Relaxed crystal structures

KCeIO6 (P312), relaxed in r2SCAN:
{"group": "P312", "cell": {"a": 5.693, "c": 5.637}, "sites": [["K", "1a", 0, 0, 0], ["Ce", "1d", "1/3", "2/3", 0.5], ["I", "1f", "2/3", "1/3", 0.5], ["O", "6l", 0.4052, 0.0498, 0.311]]}

K2CeF6 (P-62m), relaxed in r2SCAN:
{"group": "P-62m", "cell": {"a": 6.518, "c": 3.708}, "sites": [["Ce", "1a", 0, 0, 0], ["K", "2d", "1/3", "2/3", 0.5], ["F", "3f", 0.6591, 0, 0], ["F", "3g", 0.2283, 0, 0.5]]}

CeY2O4Cl2 (I4/mmm), relaxed in r2SCAN:
{"group": "I4/mmm", "cell": {"a": 3.86, "c": 19.005}, "sites": [["Ce", "2a", 0, 0, 0], ["Y", "4e", 0, 0, 0.3689], ["O", "8g", 0, 0.5, 0.0714], ["Cl", "4e", 0, 0, 0.2028]]}

CeTh2O4Se2 (I4/mmm), relaxed in r2SCAN:
{"group": "I4/mmm", "cell": {"a": 3.964, "c": 19.846}, "sites": [["Ce", "2a", 0, 0, 0], ["Th", "4e", 0, 0, 0.3647], ["O", "8g", 0, 0.5, 0.0677], ["Se", "4e", 0, 0, 0.1997]]}

CeTh2O4S2 (I4/mmm), relaxed in r2SCAN:
{"group": "I4/mmm", "cell": {"a": 3.925, "c": 19.11}, "sites": [["Ce", "2a", 0, 0, 0], ["Th", "4e", 0, 0, 0.3581], ["O", "8g", 0, 0.5, 0.0703], ["S", "4e", 0, 0, 0.2002]]}

La2CeO4Cl2 (I4/mmm), relaxed in r2SCAN:
{"group": "I4/mmm", "cell": {"a": 3.979, "c": 19.855}, "sites": [["Ce", "2a", 0, 0, 0], ["La", "4e", 0, 0, 0.3687], ["O", "8g", 0, 0.5, 0.0673], ["Cl", "4e", 0, 0, 0.2011]]}

CeTh2O4Se2 (I4mm), relaxed in r2SCAN:
{"group": "I4mm", "cell": {"a": 3.973, "c": 19.782}, "sites": [["Th", "2a", 0, 0, 0], ["Th", "2a", 0, 0, 0.3602], ["Ce", "2a", 0, 0, 0.6346], ["O", "4b", 0, 0.5, 0.0681], ["O", "4b", 0, 0.5, 0.9283], ["Se", "2a", 0, 0, 0.198], ["Se", "2a", 0, 0, 0.7947]]}
